Relaxed structures from a DFT study of C on As's site at the As core of the 30° Shockley partial in GaAs (F-43m)

They can include metastable forms and reference structures, such as a clean host or a free molecule. Learned potentials proposed many of the starting structures, and made any amorphous part.

The defect in the dipole's cell (As287CGa288, charge -2, net moment 1 μB), relaxed in r2SCAN:
576
Lattice="21.4436 -19.6645 0.9696 20.3312 19.6645 -0.8532 0 0 16.0337" pbc="T T T"
As 12.495 9.407 -0.363
Ga 28.707 10.293 -0.31
As 17.193 6.129 -0.188
As 24.154 6.133 -0.153
Ga 19.514 6.943 -0.154
Ga 26.458 6.957 -0.207
As 19.494 9.395 -0.165
As 26.429 9.407 -0.209
Ga 14.829 10.214 -0.235
Ga 21.812 10.215 -0.159
As 14.857 12.676 -0.206
Ga 24.127 13.493 -0.167
Ga 24.216 3.68 -0.101
As 21.816 12.664 -0.121
Ga 17.191 13.486 -0.13
As 24.244 15.933 -0.116
Ga 15.193 0.4 0.034
As 17.257 15.941 -0.043
Ga 19.593 16.77 -0.016
As 12.946 -0.467 0.099
Ga 12.913 -2.929 0.246
Ga 26.857 -2.855 0.234
As 10.672 -3.9 0.418
As 31.645 -3.581 0.394
Ga 6.306 -3.074 0.377
As 8.358 -6.932 0.546
Ga 10.712 -6.299 0.477
Ga 31.624 -6.065 0.494
As 6.165 -0.541 0.839
Ga 34.005 -2.804 0.862
Ga 3.95 0.387 0.961
As 41.209 -0.429 1.106
Ga 38.929 0.41 1.165
As 4.241 2.848 1.208
As 34.163 -0.361 1.282
Ga 6.592 3.679 1.287
As 6.639 6.141 1.377
Ga 34.491 3.751 1.507
As 34.527 6.191 1.538
Ga 8.983 6.928 1.554
Ga 11.329 10.255 1.615
As 11.423 2.803 1.674
As 32.188 3.003 1.674
As 13.688 6.127 1.716
Ga 29.9 7.029 1.665
As 29.876 9.472 1.676
As 9.582 -0.654 1.764
Ga 13.737 3.666 1.791
Ga 27.677 3.69 1.849
As 27.62 6.146 1.789
Ga 16.015 6.944 1.802
As 16.004 9.402 1.782
As 22.966 9.394 1.843
Ga 18.331 10.215 1.837
Ga 25.275 10.222 1.806
As 25.276 12.665 1.828
As 18.43 2.855 1.903
As 25.38 2.862 1.908
Ga 20.74 3.672 1.915
As 20.68 6.125 1.859
Ga 22.993 6.944 1.852
As 18.349 12.671 1.875
Ga 20.674 13.49 1.891
Ga 23.098 16.765 1.919
As 23.216 -0.418 2.046
As 30.042 -0.403 1.955
Ga 11.757 0.379 2.036
Ga 25.516 0.408 2.007
As 20.757 15.944 1.962
As 16.285 -0.422 2.085
Ga 18.575 0.403 2.053
As 18.731 -16.79 2.211
Ga 21.048 -15.964 2.179
As 21.037 -3.686 2.187
Ga 16.377 -2.876 2.195
Ga 23.349 -2.87 2.189
As 21.109 -13.506 2.254
Ga 16.5 -12.669 2.313
Ga 23.432 -12.693 2.265
As 16.502 -10.22 2.335
As 23.451 -10.233 2.291
Ga 18.811 -9.407 2.291
Ga 25.775 -9.415 2.336
As 18.787 -6.954 2.272
As 25.767 -6.956 2.307
Ga 14.149 -6.16 2.339
Ga 21.098 -6.14 2.255
As 14.079 -3.71 2.266
As 28.05 -3.675 2.283
Ga 30.373 -2.817 2.32
Ga 28.093 -6.133 2.377
Ga 9.555 -3.048 2.407
Ga 32.169 0.663 2.378
As 30.45 -10.257 2.481
Ga 11.874 -9.442 2.46
As 11.864 -7.01 2.485
As 32.794 -6.931 2.534
Ga 7.259 -6.182 2.612
As 7.234 -3.749 2.578
Ga 7.485 0.355 2.736
Ga 35.138 -6.148 2.757
As 35.195 -3.69 2.845
Ga 37.556 -2.891 2.941
As 2.834 -0.434 2.966
Ga 0.556 0.409 3.03
As 37.788 -0.437 3.154
Ga 35.508 0.368 3.25
As 7.799 2.792 3.264
As 35.617 2.858 3.463
Ga 10.168 3.578 3.605
As 10.162 6.069 3.586
Ga 33.377 6.997 3.563
As 12.496 9.406 3.646
Ga 31.08 3.865 3.686
As 31.043 6.281 3.674
Ga 12.491 6.928 3.695
Ga 28.736 10.242 3.72
As 14.929 2.852 3.837
As 28.839 2.87 3.841
As 17.191 6.127 3.822
Ga 26.463 6.959 3.801
As 19.494 9.395 3.844
As 26.433 9.407 3.799
Ga 14.829 10.222 3.774
As 14.853 12.686 3.805
As 21.912 2.854 3.931
Ga 17.248 3.671 3.888
Ga 24.215 3.675 3.907
As 24.158 6.129 3.854
Ga 19.512 6.941 3.856
Ga 21.812 10.214 3.851
As 21.826 12.668 3.885
Ga 17.19 13.489 3.882
Ga 24.147 13.484 3.853
As 24.194 15.939 3.924
Ga 22.05 0.403 4.039
Ga 28.911 0.389 3.979
As 17.26 15.945 3.971
Ga 19.601 16.771 3.986
As 12.78 -0.442 4.124
As 19.755 -0.418 4.059
As 26.625 -0.417 4.055
Ga 15.077 0.402 4.057
As 22.193 -16.791 4.173
Ga 17.581 -15.965 4.234
Ga 24.53 -15.974 4.182
As 17.554 -3.689 4.205
As 24.526 -3.69 4.219
Ga 19.858 -2.87 4.177
As 17.64 -13.505 4.301
As 24.591 -13.512 4.269
Ga 19.953 -12.687 4.267
Ga 26.922 -12.692 4.34
As 19.966 -10.229 4.293
Ga 15.343 -9.406 4.349
Ga 22.283 -9.415 4.291
As 15.32 -6.959 4.336
As 22.264 -6.958 4.27
Ga 17.622 -6.14 4.275
Ga 24.584 -6.145 4.295
Ga 12.931 -2.895 4.277
Ga 26.844 -2.863 4.252
As 13.044 -10.235 4.44
As 26.952 -10.226 4.354
As 29.299 -6.932 4.408
As 31.662 -3.58 4.4
Ga 29.287 -9.409 4.46
Ga 10.684 -6.159 4.479
Ga 31.63 -6.064 4.5
As 10.645 -3.701 4.482
As 8.386 -6.982 4.611
Ga 6.18 -2.905 4.68
As 6.391 -0.442 4.819
Ga 34.046 -2.841 4.857
Ga 4.085 0.399 4.931
Ga 32.253 0.662 4.863
As 41.167 -0.428 5.133
Ga 38.879 0.409 5.206
As 4.254 2.86 5.207
As 34.374 -0.426 5.279
Ga 6.612 3.649 5.27
As 6.652 6.121 5.369
Ga 34.511 3.757 5.487
As 34.533 6.197 5.547
As 32.223 2.99 5.638
Ga 8.99 6.92 5.557
Ga 11.33 10.255 5.623
As 11.394 2.795 5.689
As 13.681 6.118 5.728
Ga 29.901 7.022 5.713
As 29.886 9.455 5.72
Ga 13.719 3.652 5.806
Ga 27.667 3.693 5.828
As 27.615 6.147 5.8
Ga 16.009 6.939 5.81
As 16.002 9.399 5.789
Ga 18.33 10.211 5.845
Ga 25.276 10.21 5.818
As 30.24 -0.345 5.948
As 18.431 2.856 5.913
As 25.372 2.859 5.918
Ga 20.741 3.671 5.925
As 20.681 6.124 5.867
Ga 22.993 6.941 5.859
As 22.965 9.392 5.852
As 18.353 12.667 5.88
As 25.268 12.655 5.854
Ga 20.679 13.487 5.9
Ga 18.575 0.405 6.04
Ga 25.477 0.406 6.045
As 20.741 15.942 5.978
Ga 23.064 16.777 5.957
As 16.286 -0.42 6.06
As 23.187 -0.421 6.072
Ga 11.589 0.365 6.122
As 18.723 -16.79 6.222
Ga 21.043 -15.964 6.189
As 21.025 -3.687 6.2
Ga 16.388 -2.872 6.204
Ga 23.338 -2.872 6.201
As 21.107 -13.506 6.263
Ga 16.503 -12.662 6.32
Ga 23.43 -12.688 6.273
As 16.499 -10.213 6.348
As 23.454 -10.228 6.298
Ga 18.809 -9.403 6.302
Ga 25.78 -9.411 6.346
As 18.781 -6.951 6.286
As 25.775 -6.949 6.315
Ga 14.151 -6.151 6.343
Ga 21.093 -6.14 6.267
As 14.099 -3.701 6.282
As 28.074 -3.656 6.287
Ga 30.401 -2.779 6.318
Ga 11.874 -9.431 6.449
As 11.86 -6.996 6.449
Ga 28.104 -6.12 6.384
As 30.453 -10.263 6.488
As 32.794 -6.931 6.545
Ga 7.238 -6.184 6.644
Ga 9.527 -2.975 6.571
As 7.229 -3.75 6.713
Ga 35.136 -6.145 6.777
As 35.191 -3.685 6.879
As 2.889 -0.422 6.927
Ga 7.41 0.389 6.937
Ga 37.552 -2.88 6.96
Ga 0.602 0.41 7.001
As 9.58 -0.61 7.051
As 37.714 -0.419 7.205
Ga 35.418 0.444 7.336
As 7.767 2.827 7.298
As 35.603 2.902 7.481
Ga 10.151 3.577 7.623
As 10.158 6.068 7.6
Ga 33.37 7.003 7.571
Ga 31.081 3.747 7.679
As 31.063 6.201 7.687
Ga 12.486 6.928 7.704
As 12.496 9.406 7.655
Ga 28.723 10.252 7.738
As 14.933 2.844 7.846
As 28.811 2.894 7.841
As 17.192 6.13 7.831
Ga 26.457 6.951 7.814
As 26.428 9.399 7.814
Ga 14.831 10.216 7.783
As 14.862 12.678 7.811
Ga 28.997 0.448 7.912
As 21.909 2.853 7.943
Ga 17.243 3.675 7.895
Ga 24.213 3.676 7.918
As 24.151 6.127 7.866
Ga 19.512 6.942 7.865
As 19.492 9.396 7.854
Ga 21.811 10.213 7.863
As 21.82 12.666 7.9
Ga 17.198 13.488 7.888
Ga 24.137 13.484 7.88
As 26.696 -0.405 8.031
As 17.277 15.943 7.977
As 24.172 15.936 7.95
Ga 19.62 16.772 8.012
As 12.891 -0.439 8.111
As 19.716 -0.417 8.077
Ga 15.149 0.393 8.064
Ga 22.016 0.4 8.059
As 22.202 -16.79 8.175
Ga 17.585 -15.961 8.248
Ga 24.535 -15.969 8.188
As 17.539 -3.683 8.228
As 24.535 -3.683 8.222
Ga 19.846 -2.869 8.193
As 17.641 -13.502 8.31
As 24.595 -13.509 8.272
Ga 19.954 -12.686 8.276
Ga 26.933 -12.71 8.34
As 19.969 -10.228 8.3
Ga 22.287 -9.414 8.299
As 22.27 -6.957 8.277
Ga 17.609 -6.136 8.288
Ga 24.589 -6.139 8.301
Ga 12.937 -2.895 8.296
Ga 26.856 -2.854 8.251
As 26.955 -10.239 8.359
Ga 15.332 -9.403 8.361
As 15.304 -6.952 8.352
As 29.296 -6.937 8.416
As 31.647 -3.582 8.41
As 13.024 -10.215 8.453
Ga 29.287 -9.414 8.466
Ga 10.724 -6.255 8.494
Ga 31.625 -6.066 8.51
As 10.707 -3.852 8.502
As 8.391 -6.985 8.627
Ga 6.141 -2.883 8.798
Ga 34.008 -2.805 8.876
As 6.222 -0.416 8.931
Ga 3.968 0.412 8.99
As 41.235 -0.427 9.124
Ga 38.946 0.407 9.181
As 4.231 2.868 9.225
As 34.164 -0.362 9.297
Ga 6.595 3.654 9.3
As 6.644 6.124 9.392
Ga 34.492 3.751 9.523
As 34.527 6.192 9.553
Ga 8.986 6.918 9.569
Ga 11.328 10.252 9.632
As 11.406 2.787 9.7
As 32.189 3.003 9.691
As 13.683 6.121 9.735
Ga 29.901 7.034 9.701
As 29.877 9.476 9.736
Ga 13.717 3.657 9.808
As 27.621 6.149 9.811
Ga 16.01 6.941 9.819
As 16.003 9.4 9.801
Ga 25.274 10.223 9.827
As 18.423 2.854 9.922
As 25.38 2.863 9.927
Ga 20.735 3.671 9.934
Ga 27.677 3.692 9.868
As 20.678 6.124 9.878
Ga 22.991 6.944 9.87
As 22.965 9.394 9.863
Ga 18.33 10.214 9.857
As 18.351 12.671 9.894
As 25.275 12.665 9.87
Ga 20.676 13.491 9.917
As 9.506 -0.637 9.963
As 30.042 -0.403 9.97
Ga 25.515 0.409 10.024
As 20.762 15.945 10.011
Ga 23.104 16.77 10.01
As 16.256 -0.418 10.117
As 23.215 -0.418 10.061
Ga 11.681 0.352 10.091
Ga 18.553 0.402 10.076
As 18.737 -16.792 10.226
Ga 21.053 -15.966 10.196
As 21.036 -3.686 10.203
Ga 16.366 -2.871 10.234
Ga 23.348 -2.869 10.205
As 21.112 -13.508 10.269
Ga 16.5 -12.668 10.329
Ga 23.435 -12.694 10.282
As 16.501 -10.218 10.35
As 23.453 -10.234 10.307
Ga 18.81 -9.406 10.306
Ga 25.778 -9.418 10.349
As 18.786 -6.953 10.287
As 25.768 -6.959 10.321
Ga 21.097 -6.14 10.272
As 14.066 -3.693 10.326
As 28.051 -3.676 10.298
Ga 30.374 -2.817 10.335
Ga 14.137 -6.143 10.366
Ga 28.093 -6.134 10.392
Ga 32.17 0.661 10.391
As 30.451 -10.264 10.498
Ga 11.868 -9.419 10.486
As 11.848 -6.983 10.517
Ga 9.536 -2.995 10.501
As 32.795 -6.934 10.551
Ga 7.253 -6.169 10.661
Ga 35.139 -6.15 10.773
As 7.236 -3.743 10.797
As 35.197 -3.691 10.859
Ga 7.522 0.347 10.95
Ga 37.558 -2.892 10.955
As 2.861 -0.428 11.001
Ga 0.576 0.408 11.057
As 37.792 -0.437 11.165
Ga 35.511 0.367 11.262
As 7.775 2.805 11.313
As 35.619 2.856 11.477
Ga 10.146 3.564 11.626
As 10.159 6.06 11.609
Ga 33.379 6.999 11.577
Ga 31.082 3.86 11.706
As 31.047 6.274 11.699
Ga 12.484 6.921 11.712
As 12.493 9.401 11.664
As 17.186 6.121 11.84
Ga 26.465 6.97 11.821
As 26.436 9.42 11.821
Ga 14.825 10.217 11.792
Ga 28.721 10.302 11.768
As 14.849 12.682 11.822
As 14.915 2.841 11.855
As 21.915 2.857 11.947
As 28.84 2.869 11.858
Ga 17.237 3.665 11.907
Ga 24.216 3.681 11.925
As 24.161 6.135 11.872
Ga 19.508 6.939 11.875
As 19.494 9.393 11.863
Ga 21.813 10.216 11.873
As 21.825 12.668 11.908
Ga 17.184 13.487 11.899
Ga 24.14 13.499 11.901
Ga 28.912 0.388 11.994
As 17.246 15.943 11.991
As 24.262 15.945 11.993
Ga 19.582 16.769 12.013
As 19.759 -0.418 12.071
As 26.627 -0.418 12.07
Ga 15.042 0.39 12.102
Ga 22.052 0.405 12.054
As 22.195 -16.791 12.194
Ga 17.584 -15.966 12.248
Ga 24.531 -15.974 12.211
As 17.563 -3.691 12.226
As 24.528 -3.692 12.233
Ga 19.864 -2.87 12.195
As 12.73 -0.446 12.195
As 17.643 -13.507 12.315
As 24.592 -13.511 12.29
Ga 19.955 -12.688 12.282
Ga 26.923 -12.693 12.35
As 19.967 -10.23 12.307
Ga 22.285 -9.416 12.307
As 22.266 -6.96 12.285
Ga 17.621 -6.142 12.293
Ga 24.585 -6.146 12.31
Ga 12.865 -2.896 12.339
Ga 26.846 -2.863 12.266
As 26.952 -10.227 12.368
Ga 15.345 -9.406 12.365
As 15.319 -6.96 12.351
As 29.299 -6.933 12.423
As 31.661 -3.58 12.415
As 13.046 -10.234 12.453
Ga 29.287 -9.41 12.474
Ga 10.652 -6.127 12.515
Ga 31.63 -6.065 12.515
As 10.56 -3.676 12.603
As 8.351 -6.913 12.694
Ga 34.045 -2.843 12.87
Ga 32.255 0.657 12.876
As 6.384 -0.514 12.96
Ga 4.093 0.369 13.001
Ga 6.337 -3.041 13.077
As 41.161 -0.429 13.148
Ga 38.875 0.411 13.219
As 4.257 2.845 13.231
As 34.377 -0.428 13.292
Ga 6.597 3.679 13.293
As 6.644 6.142 13.392
Ga 34.512 3.755 13.501
As 34.536 6.194 13.559
Ga 8.987 6.926 13.572
Ga 11.328 10.255 13.639
As 11.361 2.749 13.725
As 32.226 2.983 13.654
As 13.667 6.096 13.746
Ga 29.899 7.026 13.728
As 29.886 9.46 13.734
Ga 13.697 3.623 13.823
Ga 27.669 3.694 13.844
As 27.616 6.148 13.817
Ga 15.998 6.925 13.827
As 15.994 9.387 13.806
Ga 25.305 10.269 13.834
As 18.437 2.859 13.926
As 25.374 2.861 13.934
Ga 20.747 3.68 13.94
As 20.691 6.135 13.883
Ga 23.005 6.964 13.875
As 22.99 9.421 13.869
Ga 18.323 10.203 13.862
As 18.343 12.659 13.897
As 25.334 12.726 13.874
Ga 20.666 13.481 13.918
As 30.242 -0.346 13.964
As 20.721 15.934 13.997
Ga 23.048 16.746 13.975
As 16.306 -0.426 14.069
As 23.192 -0.421 14.085
Ga 18.591 0.407 14.053
Ga 25.48 0.407 14.06
As 18.722 -16.789 14.239
Ga 21.043 -15.964 14.208
As 21.034 -3.689 14.215
Ga 16.392 -2.878 14.221
Ga 23.345 -2.872 14.216
As 21.107 -13.506 14.28
Ga 16.506 -12.666 14.334
Ga 23.431 -12.689 14.293
As 23.454 -10.229 14.316
Ga 18.812 -9.407 14.317
As 18.786 -6.955 14.299
As 25.775 -6.949 14.33
Ga 21.097 -6.142 14.282
As 14.103 -3.716 14.292
As 28.074 -3.657 14.303
Ga 30.401 -2.78 14.334
Ga 11.563 0.319 14.253
As 16.504 -10.217 14.36
Ga 25.779 -9.411 14.361
Ga 14.147 -6.166 14.36
Ga 28.104 -6.12 14.399
As 30.451 -10.259 14.505
Ga 11.877 -9.435 14.462
As 11.856 -7.006 14.459
As 32.791 -6.931 14.562
Ga 7.23 -5.8 14.677
C 7.24 -3.773 14.723
Ga 9.156 -3.142 14.683
Ga 35.133 -6.146 14.793
As 35.18 -3.686 14.896
Ga 37.536 -2.879 14.976
As 2.845 -0.443 14.954
Ga 0.577 0.411 15.023
Ga 7.346 0.457 15.008
As 37.707 -0.418 15.219
As 9.46 -0.701 15.258
As 7.76 2.87 15.322
Ga 35.413 0.445 15.351
As 35.601 2.903 15.498
Ga 10.149 3.597 15.643
As 10.156 6.081 15.618
Ga 33.374 6.994 15.584
Ga 31.083 3.741 15.692
As 31.066 6.192 15.695
Ga 12.486 6.93 15.72
Ga 28.998 0.446 15.929
As 14.939 2.843 15.859
As 28.811 2.891 15.856
Ga 17.251 3.675 15.909
As 26.697 -0.406 16.048
As 21.913 2.855 15.958
As 19.732 -0.417 16.088
Ga 22.028 0.402 16.073
As 22.198 -16.791 16.195
Ga 24.538 -15.981 16.208
As 17.555 -3.69 16.235
As 24.537 -3.683 16.24
Ga 19.858 -2.87 16.205
Ga 17.583 -15.96 16.264
As 17.64 -13.501 16.327
As 24.593 -13.517 16.292
Ga 19.954 -12.686 16.293
As 19.97 -10.228 16.317
Ga 22.287 -9.413 16.317
As 22.271 -6.956 16.294
Ga 17.616 -6.143 16.301
Ga 24.591 -6.14 16.318
Ga 26.924 -12.698 16.36
As 26.951 -10.231 16.378
Ga 15.338 -9.413 16.375
As 15.313 -6.964 16.361
As 29.294 -6.934 16.434
As 13.031 -10.227 16.462
Ga 29.284 -9.41 16.483
